Relaxed surfaces of BaMg9Ag2 (I41/amd)

Miller indices refer to the conventional cell with roughly a = 12.2 Å, c = 7.8 Å. A slab's termination, or an adsorbate's site, needn't be the most stable one. Unless it was free, the lattice is the bulk crystal's, which may come from another functional.

A (101) slab (8 Ag, 4 Ba and 36 Mg atoms), relaxed in r2SCAN with the first 17 atoms held:
48
Lattice="9.4227 0 0 1.6318 9.2803 0 0 0 28.1953" pbc="T T F"
Ag 3.895 3.27 12.015
Ag 4.711 7.91 12.015
Ag 9.423 7.91 12.015
Mg 5.435 0.608 12.838
Mg 8.562 1.27 12.968
Mg 6.629 3.572 12.968
Mg 2.309 1.167 13.216
Mg 7.076 6.712 13.216
Mg 4.297 5.6 13.712
Mg 2.365 7.903 13.712
Ba 10.147 4.563 14.484
Mg 4.242 2.789 14.849
Mg 9.009 8.335 14.849
Ag 6.975 1.9 15.307
Mg 0.286 1.012 15.764
Mg 6.573 4.746 15.764
Ba 5.435 8.518 16.13
Ba 4.146 7.436 8.021
Mg 1.315 1.828 8.364
Mg 7.556 5.618 8.364
Ag 10.193 4.602 8.91
Mg 3.485 3.829 9.149
Mg 9.902 7.41 9.149
Ba 7.117 2.019 9.503
Mg 3.539 0.981 10.352
Mg 7.106 7.956 10.352
Mg 5.488 5.369 10.786
Mg 2.343 9.116 10.786
Mg 1.153 2.967 11.151
Mg 8.649 5.262 11.151
Mg 2.372 5.947 11.204
Mg 3.735 5.16 16.787
Mg 1.834 7.425 16.787
Mg 2.294 2.56 17.291
Mg 8.446 6.457 17.291
Mg 8.51 3.189 17.581
Mg 7.372 0.258 17.752
Mg 5.427 2.576 17.752
Ag 1.318 5.062 18.426
Ag 0.801 0.326 18.488
Ag 5.987 5.372 18.488
Mg 3.878 7.211 19.199
Mg 3.39 0.868 19.554
Mg 6.969 7.829 19.554
Mg 3.701 4.119 19.697
Mg 10.225 7.571 19.697
Mg 0.878 2.647 19.982
Mg 8.286 5.047 19.982

A (101) slab (8 Ag, 4 Ba and 36 Mg atoms), relaxed in r2SCAN with the first 16 atoms held:
48
Lattice="9.4227 0 0 1.6318 9.2803 0 0 0 28.602" pbc="T T F"
Mg 8.699 3.348 12.472
Mg 2.403 4.01 12.602
Mg 9.892 6.312 12.602
Mg 8.708 0.172 12.85
Mg 5.572 3.906 12.85
Mg 3.996 1.362 13.346
Mg 7.561 8.34 13.346
Ba 3.987 7.303 14.118
Mg 1.218 1.794 14.484
Mg 7.505 5.529 14.484
Ag 0.816 4.64 14.941
Mg 3.549 3.751 15.399
Mg 9.837 7.486 15.399
Ba 7.067 1.978 15.764
Mg 3.493 0.94 16.536
Mg 7.058 7.918 16.536
Mg 4.583 4.515 8.021
Mg 10.767 8.372 8.021
Ag 3.923 7.248 8.547
Mg 2.153 0.808 8.763
Mg 6.696 6.62 8.763
Ba 0.958 4.76 9.146
Mg 8.751 1.439 10.008
Mg 6.828 3.73 10.008
Mg 4.033 2.523 10.394
Mg 8.71 8.176 10.394
Mg 4.401 5.675 10.791
Mg 2.456 7.992 10.791
Mg 5.605 8.661 10.882
Ag 1.684 1.336 11.646
Ag 7.135 6.067 11.646
Ag 6.384 1.404 11.731
Mg 5.527 5.336 16.996
Mg 2.317 9.159 16.996
Mg 1.175 2.971 17.312
Mg 8.657 5.283 17.312
Mg 2.333 5.914 17.348
Ag 3.987 3.193 18.23
Ag 4.716 7.914 18.177
Ag 9.363 8.014 18.23
Mg 5.492 0.655 18.891
Mg 8.607 1.275 19.307
Mg 6.642 3.616 19.307
Mg 2.375 1.162 19.43
Mg 7.083 6.778 19.43
Mg 4.26 5.538 19.774
Mg 2.296 7.877 19.774
Ba 10.096 4.521 20.618

A (100) slab (8 Ag, 4 Ba and 36 Mg atoms), relaxed in r2SCAN with the first 20 atoms held:
48
Lattice="7.8425 0 0 0 12.1171 0 0 0 26.414" pbc="T T F"
Ag 1.961 3.029 10.929
Ag 5.882 9.088 10.929
Mg 7.399 1.526 11.52
Mg 7.399 4.532 11.52
Mg 0.443 7.585 11.52
Mg 0.443 10.591 11.52
Mg 2.404 0.591 12.455
Mg 2.404 5.467 12.455
Mg 5.439 6.65 12.455
Mg 5.439 11.526 12.455
Ag 0 0 13.959
Mg 0.98 3.029 13.959
Ba 4.902 3.029 13.959
Ag 0 6.059 13.959
Ba 2.941 9.088 13.959
Mg 6.862 9.088 13.959
Mg 2.404 0.591 15.462
Mg 2.404 5.467 15.462
Mg 5.439 6.65 15.462
Mg 5.439 11.526 15.462
Ba 6.812 3.029 7.982
Ba 1.03 9.088 7.982
Ag 3.921 0 8.128
Ag 3.921 6.059 8.128
Mg 2.959 3.029 8.184
Mg 4.883 9.088 8.184
Mg 1.474 0.579 9.336
Mg 1.474 5.479 9.336
Mg 6.369 6.638 9.336
Mg 6.369 11.538 9.336
Mg 4.411 1.532 10.421
Mg 4.411 4.526 10.421
Mg 3.432 7.591 10.421
Mg 3.432 10.585 10.421
Mg 7.363 1.546 16.412
Mg 7.363 4.513 16.412
Mg 0.479 7.604 16.412
Mg 0.479 10.571 16.412
Ag 2.027 3.029 16.827
Ag 5.815 9.088 16.827
Mg 4.384 1.517 17.579
Mg 4.384 4.541 17.579
Mg 3.458 7.576 17.579
Mg 3.458 10.6 17.579
Mg 1.522 0.725 18.446
Mg 1.522 5.334 18.446
Mg 6.321 6.783 18.446
Mg 6.321 11.392 18.446

A (110) slab (16 Ag, 8 Ba and 72 Mg atoms), relaxed in r2SCAN:
96
Lattice="7.8425 0 0 0 17.1361 0 0 0 32.9361" pbc="T T F"
Ba 0.98 14.994 8.07
Mg 4.902 14.994 8.296
Mg 6.269 0.617 8.611
Mg 3.534 12.235 8.611
Mg 7.246 3.498 8.883
Mg 2.557 9.354 8.883
Mg 1.497 1.375 9.323
Mg 0.464 11.477 9.323
Mg 4.183 2.724 9.366
Mg 5.62 10.128 9.366
Ag 5.939 12.891 10.024
Ag 3.864 17.098 10.024
Ag 1.801 4.051 10.294
Ag 0.159 8.801 10.294
Mg 7.42 5.889 10.627
Mg 2.383 6.963 10.627
Mg 3.415 14.285 10.782
Mg 6.388 15.704 10.782
Mg 4.375 4.903 11.443
Mg 5.428 7.949 11.443
Mg 0.46 13.495 11.561
Mg 1.501 16.493 11.561
Mg 2.901 2.141 12.237
Ba 6.838 2.153 12.213
Ba 2.965 10.7 12.213
Mg 6.902 10.711 12.237
Mg 5.449 13.483 12.839
Mg 4.354 16.505 12.839
Mg 1.489 4.948 12.917
Mg 0.471 7.904 12.917
Mg 6.305 5.777 13.639
Mg 3.499 7.075 13.639
Mg 2.406 14.327 13.72
Mg 7.397 15.661 13.72
Ag 3.943 4.26 14.297
Ag 5.86 8.592 14.297
Ag 7.832 12.867 14.347
Ag 1.971 17.122 14.347
Mg 4.38 1.472 14.982
Mg 1.521 2.788 14.985
Mg 0.44 10.065 14.985
Mg 5.423 11.38 14.982
Mg 7.408 0.642 15.828
Mg 6.348 3.656 15.789
Mg 3.455 9.196 15.789
Mg 2.395 12.21 15.828
Mg 4.902 6.426 16.449
Ba 0.98 6.426 16.479
Mg 0.98 14.994 16.487
Ba 4.902 14.994 16.458
Mg 2.426 0.628 17.147
Mg 3.486 3.642 17.108
Mg 6.317 9.21 17.108
Mg 7.377 12.224 17.147
Mg 5.442 1.496 17.952
Mg 0.459 2.812 17.954
Mg 1.502 10.04 17.954
Mg 4.361 11.356 17.952
Ag 0.021 0.024 18.639
Ag 5.892 4.299 18.589
Ag 3.911 8.553 18.589
Ag 1.939 12.828 18.639
Mg 3.475 5.759 19.216
Mg 6.328 7.093 19.216
Mg 7.42 14.345 19.297
Mg 2.383 15.643 19.297
Mg 4.392 13.516 20.019
Mg 5.411 16.472 20.019
Mg 0.433 4.915 20.097
Mg 1.528 7.937 20.097
Ba 2.917 2.131 20.723
Mg 6.822 2.143 20.699
Mg 2.981 10.709 20.699
Ba 6.886 10.721 20.723
Mg 5.422 4.927 21.375
Mg 4.381 7.925 21.375
Mg 1.507 13.471 21.494
Mg 0.454 16.518 21.494
Mg 2.467 5.716 22.154
Mg 7.336 7.136 22.154
Mg 6.305 14.457 22.309
Mg 3.498 15.531 22.309
Ag 5.722 0.233 22.642
Ag 4.081 12.619 22.642
Ag 7.786 4.323 22.912
Ag 2.017 8.529 22.912
Mg 0.262 1.56 23.57
Mg 5.418 2.909 23.613
Mg 4.385 9.943 23.613
Mg 1.699 11.292 23.57
Mg 3.324 0.786 24.053
Mg 6.479 12.066 24.053
Mg 2.347 3.667 24.325
Mg 7.456 9.185 24.325
Mg 0.98 6.426 24.64
Ba 4.902 6.426 24.867

A (001) slab (12 Ag, 6 Ba and 54 Mg atoms), relaxed in r2SCAN with the first 26 atoms held:
72
Lattice="12.1171 0 0 0 12.1171 0 0 0 27.5637" pbc="T T F"
Ba 6.059 3.029 11.821
Mg 0 9.088 11.821
Mg 2.438 1.526 12.359
Mg 9.679 1.526 12.359
Mg 2.438 4.532 12.359
Mg 9.679 4.532 12.359
Ag 0 0 12.802
Ag 0 6.059 12.802
Mg 2.438 7.585 13.245
Mg 9.679 7.585 13.245
Mg 2.438 10.591 13.245
Mg 9.679 10.591 13.245
Mg 0 3.029 13.782
Ba 6.059 9.088 13.782
Mg 4.555 0.591 14.319
Mg 7.562 0.591 14.319
Mg 4.555 5.467 14.319
Mg 7.562 5.467 14.319
Ag 3.029 3.029 14.762
Ag 9.088 3.029 14.762
Mg 1.503 0.591 15.205
Mg 10.614 0.591 15.205
Mg 1.503 5.467 15.205
Mg 10.614 5.467 15.205
Mg 6.059 3.029 15.742
Ba 0 9.088 15.742
Ba 0 9.088 7.974
Mg 3.784 7.549 8.512
Mg 8.333 7.549 8.512
Mg 3.784 10.627 8.512
Mg 8.333 10.627 8.512
Ag 6.059 0.026 9.159
Ag 6.059 6.033 9.159
Mg 3.59 1.508 9.276
Mg 8.527 1.508 9.276
Mg 3.59 4.551 9.276
Mg 8.527 4.551 9.276
Ba 0 3.029 9.795
Mg 6.059 9.088 10.015
Mg 1.51 6.692 10.396
Mg 10.607 6.692 10.396
Mg 1.51 11.484 10.396
Mg 10.607 11.484 10.396
Ag 3.108 9.088 10.887
Ag 9.009 9.088 10.887
Mg 4.544 6.593 11.393
Mg 7.573 6.593 11.393
Mg 4.544 11.583 11.393
Mg 7.573 11.583 11.393
Mg 3.522 7.59 16.149
Mg 8.595 7.59 16.149
Mg 3.522 10.586 16.149
Mg 8.595 10.586 16.149
Ag 6.059 6.227 16.674
Ag 6.059 11.949 16.674
Mg 3.729 1.484 17.197
Mg 8.388 1.484 17.197
Mg 3.729 4.575 17.197
Mg 8.388 4.575 17.197
Mg 6.059 9.088 17.36
Ba 0 3.029 17.709
Mg 1.515 6.502 18.255
Mg 10.602 6.502 18.255
Mg 1.515 11.674 18.255
Mg 10.602 11.674 18.255
Ag 2.648 9.088 18.389
Ag 9.469 9.088 18.389
Mg 4.485 7.073 18.979
Mg 7.632 7.073 18.979
Mg 4.485 11.102 18.979
Mg 7.632 11.102 18.979
Mg 0 9.088 19.281

A (210) slab (16 Ag, 8 Ba and 72 Mg atoms), relaxed in r2SCAN:
96
Lattice="7.8425 0 0 0 27.0946 0 0 0 26.6378" pbc="T T F"
Mg 3.408 11.027 8.345
Ag 7.785 2.98 8.43
Mg 0.545 24.618 8.417
Mg 5.476 1.414 8.995
Mg 2.394 8.222 9.037
Mg 6.326 14.915 8.957
Mg 1.547 21.808 9.038
Mg 0.322 10.496 9.069
Mg 3.624 24.057 9.115
Ba 5.025 5.386 9.302
Ba 6.779 19.012 9.317
Mg 0.446 0.299 9.422
Mg 5.499 9.184 9.43
Mg 3.459 13.807 9.377
Mg 1.464 16.151 9.424
Mg 2.475 2.594 9.51
Mg 1.063 5.389 9.501
Ag 5.761 12.045 9.526
Mg 2.796 19.03 9.539
Mg 6.302 22.762 9.492
Ag 6.012 25.609 9.593
Mg 0.454 13.215 10.376
Mg 3.483 26.772 10.412
Ag 0.008 8.018 10.545
Mg 4.321 16.531 10.633
Ag 3.942 21.58 10.563
Mg 7.347 2.981 11.032
Mg 2.485 6.887 11.705
Mg 5.383 13.729 11.745
Mg 7.35 16.055 11.735
Mg 1.437 20.522 11.738
Mg 6.362 0.138 11.852
Mg 4.356 2.411 11.867
Ba 2.939 10.82 11.911
Mg 6.81 10.829 11.955
Ag 1.911 17.622 11.998
Ba 0.989 24.38 12.033
Mg 4.941 24.382 12.034
Ag 1.995 4.029 12.097
Mg 2.365 14.784 12.14
Mg 4.376 19.157 12.129
Mg 1.552 1.168 12.234
Mg 7.435 5.682 12.198
Mg 5.462 7.95 12.163
Mg 6.313 21.509 12.222
Mg 4.42 5.109 13.227
Mg 7.389 18.693 13.218
Ag 7.821 13.608 13.276
Mg 0.498 8.438 13.411
Mg 3.468 21.949 13.42
Ag 3.9 27.034 13.362
Mg 3.514 7.865 14.44
Mg 5.473 12.379 14.404
Mg 2.392 19.133 14.416
Mg 1.54 5.597 14.475
Ag 5.916 9.519 14.541
Mg 0.454 21.485 14.509
Mg 6.286 25.858 14.497
Mg 1.02 16.26 14.604
Ba 4.91 16.262 14.604
Ag 5.832 23.02 14.64
Mg 2.889 2.719 14.683
Ba 6.861 2.727 14.727
Mg 0.435 11.137 14.771
Mg 2.441 13.409 14.786
Mg 6.406 6.661 14.933
Mg 5.359 20.12 14.9
Mg 3.429 24.587 14.903
Mg 1.462 26.913 14.893
Mg 3.426 10.566 15.605
Mg 0.4 24.111 16.005
Ag 3.929 5.529 16.093
Ag 0.021 19.062 16.075
Mg 7.404 13.87 16.226
Mg 4.375 0.333 16.262
Ag 2.091 15.033 17.045
Ag 1.84 1.502 17.112
Mg 4.984 8.158 17.137
Mg 6.396 10.953 17.128
Mg 2.381 17.88 17.146
Mg 6.718 21.612 17.098
Mg 1.577 4.363 17.208
Mg 4.367 13.249 17.216
Mg 5.385 24.491 17.214
Ba 1.104 8.162 17.335
Ba 2.858 21.63 17.321
Mg 7.381 26.835 17.26
Mg 7.545 16.585 17.523
Mg 4.243 3.051 17.569
Mg 6.315 5.325 17.601
Mg 1.555 12.134 17.643
Mg 5.468 18.834 17.6
Mg 2.405 25.726 17.68
Ag 3.863 10.567 18.208
Mg 4.467 16.024 18.221
Mg 7.33 2.52 18.293

A (310) slab (12 Ag, 6 Ba and 54 Mg atoms), relaxed in r2SCAN with the first 30 atoms held:
72
Lattice="7.8425 0 0 3.9212 19.1587 0 0 0 28.3313" pbc="T T F"
Mg 7.399 0.303 11.817
Mg 9.36 17.157 12.035
Mg 6.325 18.279 12.409
Mg 3.478 6.424 12.612
Mg 2.941 14.369 12.69
Ba 6.862 14.369 12.69
Mg 7.399 3.155 12.768
Mg 6.325 10.459 12.971
Mg 9.36 11.581 13.345
Ag 5.882 7.663 13.648
Mg 3.478 9.276 13.562
Ag 3.921 17.243 13.648
Mg 8.285 6.051 13.733
Mg 2.404 3.746 13.951
Mg 5.439 4.868 14.324
Mg 4.364 12.172 14.527
Mg 0.98 0.958 14.606
Ba 4.902 0.958 14.606
Mg 8.285 8.902 14.684
Mg 9.36 16.207 14.887
Mg 6.325 17.328 15.26
Mg 4.364 15.024 15.478
Ag 7.842 3.832 15.563
Mg 7.399 11.798 15.649
Ag 9.803 13.411 15.563
Mg 5.439 9.494 15.867
Mg 2.404 10.615 16.24
Mg 11.321 17.92 16.443
Ba 2.941 6.706 16.521
Mg 6.862 6.706 16.521
Ag 4.01 0.413 8.314
Ba 6.781 2.901 8.913
Mg 7.287 14.097 9.092
Mg 10.232 18.077 9.09
Mg 2.92 2.888 9.17
Mg 1.465 0.146 9.453
Mg 7.406 17.017 9.667
Mg 4.217 13.636 9.858
Ag 3.925 5.628 10.001
Mg 6.275 11.377 10.137
Ag 9.683 15.239 10.072
Mg 9.374 12.405 10.441
Mg 4.388 16.537 10.744
Ba 8.898 8.621 10.79
Mg 4.435 0.699 10.904
Mg 4.951 8.603 10.936
Mg 1.453 4.765 11.02
Mg 6.364 5.865 11.374
Ag 3.888 11.412 11.686
Ag 1.95 1.908 11.817
Mg 4.409 3.521 11.75
Mg 7.398 14.671 16.66
Mg 2.399 2.841 16.783
Mg 5.422 3.895 17.111
Ag 2.026 0.059 17.308
Mg 7.363 1.585 17.389
Ag 7.812 9.65 17.521
Mg 8.308 17.59 17.536
Mg 10.264 15.23 17.819
Mg 8.918 12.382 18.206
Mg 5.429 16.488 18.164
Mg 8.338 4.576 18.41
Ba 4.947 12.432 18.369
Mg 4.366 1.278 18.494
Mg 5.458 8.679 18.771
Ag 5.754 5.86 19.092
Mg 2.367 9.676 19.071
Mg 8.138 7.438 19.363
Mg 3.472 4.084 19.475
Mg 1.496 1.734 19.567
Mg 6.325 3.133 20.005
Mg 3.374 6.98 20.116

A (211) slab (12 Ag, 6 Ba and 54 Mg atoms), relaxed in r2SCAN with the first 28 atoms held:
72
Lattice="9.4227 0 0 4.5273 13.7051 0 0 0 29.4106" pbc="T T F"
Mg 5.113 2.276 12.074
Mg 4.619 8.192 12.171
Mg 9.322 6.031 12.358
Mg 8.892 11.115 12.594
Ba 1.54 2.731 13.285
Mg 4.61 5.225 13.365
Mg 7.389 4.012 13.464
Ag 4.711 0 13.843
Mg 7.445 0.999 13.817
Ag 2.264 6.853 13.843
Ag 6.975 6.853 13.843
Mg 6.505 12.706 13.868
Mg 6.561 9.694 14.221
Mg 9.34 8.481 14.32
Ba 12.41 10.975 14.4
Mg 5.058 2.59 15.091
Mg 4.628 7.674 15.327
Mg 9.331 5.513 15.514
Mg 8.837 11.429 15.611
Mg 3.034 4.995 15.946
Mg 9.378 0.361 16.029
Ag 7.791 2.783 16.072
Mg 6.204 5.205 16.115
Mg 3.125 0.571 16.197
Mg 11.272 7.842 16.532
Mg 6.251 0.052 16.629
Mg 6.058 11.597 16.816
Mg 1.102 2.976 17.052
Mg 3.194 0.602 8.138
Ba 9.391 10.854 8.858
Mg 12.427 13.671 8.932
Mg 5.752 12.236 9.072
Mg 5.732 9.186 9.359
Mg 9.775 7.127 9.473
Ag 5.448 1.199 9.559
Ag 0.943 1.337 9.728
Ag 3.116 8.165 9.67
Mg 9.88 4.122 9.77
Mg 3.252 3.009 9.866
Ba 6.243 5.361 9.881
Mg 12.818 10.811 10.481
Mg 7.893 2.198 10.928
Mg 2.699 5.835 11.095
Mg 7.722 13.615 11.168
Mg 7.726 8.504 11.536
Mg 10.84 13.082 11.5
Ag 6.127 10.939 11.643
Mg 4.531 13.335 11.738
Mg 10.889 8.785 11.776
Ba 7.747 8.305 17.79
Mg 4.142 9.564 17.815
Mg 10.764 10.743 17.803
Mg 4.226 6.544 18.184
Ag 13.135 12.394 18.231
Ag 10.85 5.586 18.276
Ag 8.417 12.383 18.27
Mg 8.13 4.527 18.363
Mg 8.169 1.525 18.647
Mg 1.492 0.348 18.834
Ba 4.586 2.824 18.835
Mg 11.233 8.217 19.576
Mg 10.825 13.143 19.741
Mg 6.11 11.046 19.855
Mg 10.487 3.275 20.113
Ag 4.657 8.358 20.29
Mg 6.169 5.909 20.411
Mg 9.313 10.561 20.492
Mg 12.537 10.732 20.522
Mg 9.263 6.193 20.647
Mg 3.013 5.741 20.803
Mg 8.026 13.355 20.898
Mg 7.205 8.575 21.377

A (321) slab (16 Ag, 8 Ba and 72 Mg atoms), relaxed in r2SCAN with the first 37 atoms held:
96
Lattice="9.4227 0 0 1.2637 19.7799 0 0 0 28.1229" pbc="T T F"
Ba 2.988 10.818 11.864
Mg 6.561 9.529 11.978
Mg 4.61 4.982 12.151
Ag 2.264 6.676 12.25
Ag 6.975 6.676 12.25
Ag 2.895 16.566 12.25
Mg 9.34 8.37 12.349
Mg 7.389 3.823 12.522
Ba 1.54 2.535 12.636
Mg 4.482 14.197 12.754
Mg 8.837 11.533 12.941
Mg 7.652 14.439 12.871
Mg 5.629 16.975 13.162
Mg 1.356 14.031 13.408
Mg 7.445 0.968 13.544
Mg 4.628 7.811 13.511
Ag 4.711 0 13.794
Mg 3.242 18.812 14.045
Mg 6.058 11.968 14.078
Mg 9.331 5.748 14.181
Mg 5.058 2.805 14.427
Mg 1.85 8.247 14.648
Mg 3.034 5.341 14.718
Mg 6.204 5.583 14.835
Ba 9.147 17.245 14.953
Mg 3.298 15.957 15.067
Mg 1.347 11.41 15.24
Ag 7.791 3.214 15.339
Ag 3.711 13.104 15.339
Ag 8.423 13.104 15.339
Mg 6.076 14.797 15.438
Mg 4.125 10.25 15.611
Ba 7.699 8.962 15.725
Mg 9.378 0.844 15.843
Mg 3.125 1.087 15.96
Mg 5.573 17.961 16.03
Mg 1.102 3.623 16.251
Mg 4.433 19.191 8.07
Mg 7.726 12.636 8.309
Mg 3.557 9.732 8.439
Mg 9.713 15.151 8.442
Mg 1.476 12.213 8.576
Mg 4.567 12.569 8.711
Ba 6.279 4.305 8.861
Mg 9.105 18.423 8.973
Mg 0.486 3.125 9.095
Mg 3.289 2.104 9.254
Ag 6.127 10.223 9.325
Ag 5.448 0.21 9.366
Mg 2.469 17.278 9.436
Ag 0.955 0.373 9.502
Ba 6.097 15.944 9.537
Mg 7.624 7.835 9.63
Mg 2.71 5.125 9.821
Mg 1.453 7.991 9.758
Mg 8.935 10.483 10.066
Mg 7.871 1.374 10.403
Mg 4.611 7.568 10.388
Mg 2.603 14.381 10.4
Ag 9.299 13.328 10.758
Mg 9.299 5.597 10.908
Mg 6.484 12.431 11.03
Mg 4.452 19.125 11.196
Mg 9.586 16.146 11.304
Mg 5.128 1.856 11.602
Mg 7.59 18.653 11.658
Mg 1.268 18.918 11.82
Mg 6.248 0.677 16.411
Mg 4.226 7.359 16.557
Mg 1.369 14.242 16.609
Ag 1.419 6.437 16.844
Mg 8.091 5.395 17.18
Mg 6.047 12.205 17.18
Mg 2.819 18.381 17.22
Mg 1.771 9.294 17.518
Mg 9.178 11.717 17.739
Mg 7.985 14.734 17.749
Mg 2.945 12.02 17.942
Ba 4.598 3.846 18.041
Mg 8.224 2.52 18.175
Ag 9.757 19.41 18.158
Ag 4.581 9.566 18.34
Mg 7.439 17.728 18.345
Ag 5.255 19.595 18.263
Mg 1.59 1.361 18.631
Mg 10.23 16.67 18.69
Mg 6.15 7.248 18.875
Ba 4.444 15.413 18.876
Mg 9.239 7.542 18.991
Mg 0.999 4.615 19.12
Mg 2.983 7.15 19.282
Mg 7.294 9.996 19.36
Mg 6.271 0.628 19.555
Ag 7.418 12.792 19.611
Mg 10.235 13.755 19.672
Mg 4.927 11.66 20.134

A (312) slab (16 Ag, 8 Ba and 72 Mg atoms), relaxed in r2SCAN with the first 42 atoms held:
96
Lattice="9.4227 0 0 2.8955 22.2948 0 0 0 26.6693" pbc="T T F"
Mg 7.708 17.08 11.434
Mg 7.746 8.783 11.484
Mg 4.929 18.289 11.579
Mg 1.493 8.955 11.691
Mg 9.322 6.206 11.762
Mg 4.874 21.311 11.836
Ag 4.711 0 12.011
Ba 1.54 2.787 12.011
Mg 4.619 8.361 12.011
Ag 6.159 11.147 12.011
Mg 7.699 13.934 12.011
Ba 10.778 19.508 12.011
Mg 7.445 0.984 12.185
Mg 10.825 13.34 12.33
Mg 2.996 16.089 12.259
Mg 7.389 4.006 12.442
Mg 4.573 13.512 12.537
Mg 4.61 5.215 12.587
Mg 8.892 11.14 13.01
Mg 7.205 19.711 13.288
Ag 2.264 6.714 13.381
Ag 6.975 6.714 13.381
Mg 9.641 16.012 13.474
Mg 5.058 2.288 13.752
Mg 9.34 8.214 14.175
Mg 12.273 22.211 14.225
Mg 6.561 9.422 14.32
Mg 3.125 0.088 14.432
Mg 4.426 19.634 14.503
Mg 6.505 12.444 14.577
Ag 7.791 2.281 14.751
Mg 9.331 5.068 14.751
Ba 2.988 10.641 14.751
Ag 9.239 13.428 14.751
Ba 6.067 16.215 14.751
Mg 9.147 21.789 14.751
Mg 2.549 14.413 14.926
Mg 4.628 7.222 15
Mg 3.034 4.474 15.071
Mg 2.493 17.435 15.183
Mg 6.204 4.646 15.278
Mg 9.138 18.643 15.328
Mg 3.639 11.359 8.135
Ag 5.416 2.177 8.25
Mg 11.264 19.896 8.405
Ag 1.109 2.24 8.736
Mg 3.299 3.828 8.733
Mg 6.003 17.635 8.776
Mg 9.848 4.917 8.944
Mg 9.263 17.725 8.922
Mg 9.79 7.89 9.102
Mg 7.758 15.103 9.136
Ba 6.278 6.081 9.237
Mg 3.217 0.432 9.319
Ba 9.368 11.601 9.318
Mg 2.95 17.205 9.405
Ag 4.433 19.921 9.424
Mg 7.893 2.624 9.489
Ag 3.119 8.931 9.45
Mg 5.83 9.831 9.458
Mg 9.25 22.154 9.495
Mg 5.8 12.898 9.716
Mg 2.942 14.085 9.743
Mg 2.9 22.284 9.811
Mg 7.282 19.98 10.184
Mg 2.723 6.337 10.481
Ag 10.101 15.589 10.619
Ag 5.31 15.573 10.668
Mg 5.135 2.621 10.842
Mg 3.4 11.208 11.093
Mg 1.118 2.225 15.673
Mg 8.818 10.842 16.05
Ag 6.745 20.147 16.141
Ag 11.537 20.146 16.102
Mg 1.837 7.163 16.306
Mg 9.491 15.746 16.58
Mg 8.146 0.536 17.045
Mg 4.479 21.632 17.015
Mg 4.426 13.285 17.054
Mg 6.018 10.731 17.169
Mg 8.1 3.602 17.315
Ag 1.387 4.543 17.289
Mg 10.725 13.072 17.288
Mg 7.542 13.483 17.258
Ag 2.94 15.728 17.343
Mg 4.462 18.494 17.354
Ba 4.578 1.814 17.457
Ba 7.727 7.357 17.482
Mg 9.087 20.611 17.626
Mg 4.167 5.521 17.665
Mg 4.193 8.491 17.812
Mg 7.546 17.988 17.819
Mg 1.597 9.993 17.902
Mg 10.829 18.055 17.975
Mg 5.547 15.762 18.327
Mg 0.907 2.104 18.614

A (301) slab (12 Ag, 6 Ba and 54 Mg atoms), relaxed in r2SCAN with the first 30 atoms held:
72
Lattice="12.1171 0 0 6.0585 13.2322 0 0 0 27.0212" pbc="T T F"
Mg 9.088 2.615 11.491
Mg 5.467 6.311 11.704
Mg 12.708 6.311 11.704
Ag 6.059 3.486 11.94
Ag 12.117 3.486 11.94
Ag 9.088 10.102 11.94
Mg 6.65 0.661 12.175
Mg 11.526 0.661 12.175
Mg 3.029 4.358 12.388
Mg 6.65 9.01 13.094
Mg 11.526 9.01 13.094
Mg 13.643 11.181 13.16
Mg 16.649 11.181 13.16
Ba 9.088 6.101 13.286
Mg 7.585 11.968 13.566
Mg 10.591 11.968 13.566
Ag 9.088 0.356 13.735
Mg 1.526 1.976 13.904
Mg 4.532 1.976 13.904
Ba 15.146 7.844 14.184
Mg 7.585 2.764 14.31
Mg 10.591 2.764 14.31
Mg 5.467 4.935 14.376
Mg 12.708 4.935 14.376
Mg 9.088 9.587 15.082
Mg 6.65 0.051 15.295
Mg 11.526 0.051 15.295
Ag 3.029 3.842 15.53
Ag 6.059 10.458 15.53
Ag 12.117 10.458 15.53
Mg 15.146 9.02 8.156
Mg 6.509 12.56 8.19
Mg 11.666 12.56 8.19
Mg 5.365 7.052 8.629
Mg 12.81 7.052 8.629
Ag 5.821 9.857 8.577
Ag 12.354 9.857 8.577
Mg 9.088 10.602 8.952
Mg 6.634 2.042 9.441
Mg 11.542 2.042 9.441
Mg 4.543 4.263 9.601
Mg 13.632 4.263 9.601
Ba 15.146 12.348 9.718
Mg 7.571 5.026 9.93
Mg 10.605 5.026 9.93
Ag 15.146 6.63 10.232
Mg 7.597 8.202 10.271
Mg 10.578 8.202 10.271
Ba 3.029 0.877 10.589
Mg 4.517 9.043 10.879
Mg 13.659 9.043 10.879
Mg 6.657 11.207 10.864
Mg 11.519 11.207 10.864
Mg 6.53 7.58 15.713
Mg 11.646 7.58 15.713
Mg 15.146 11.386 15.878
Mg 5.496 2.741 16.688
Mg 12.68 2.741 16.688
Mg 7.581 4.936 16.751
Mg 10.595 4.936 16.751
Ag 9.088 7.322 16.811
Ba 9.088 13.074 16.859
Mg 4.538 5.712 17.149
Mg 13.638 5.712 17.149
Mg 4.531 8.944 17.561
Mg 13.645 8.944 17.561
Ba 9.088 1.571 17.779
Mg 7.579 9.527 17.825
Mg 10.596 9.527 17.825
Mg 5.562 11.869 17.954
Mg 12.614 11.869 17.954
Ag 15.146 11.105 18.59
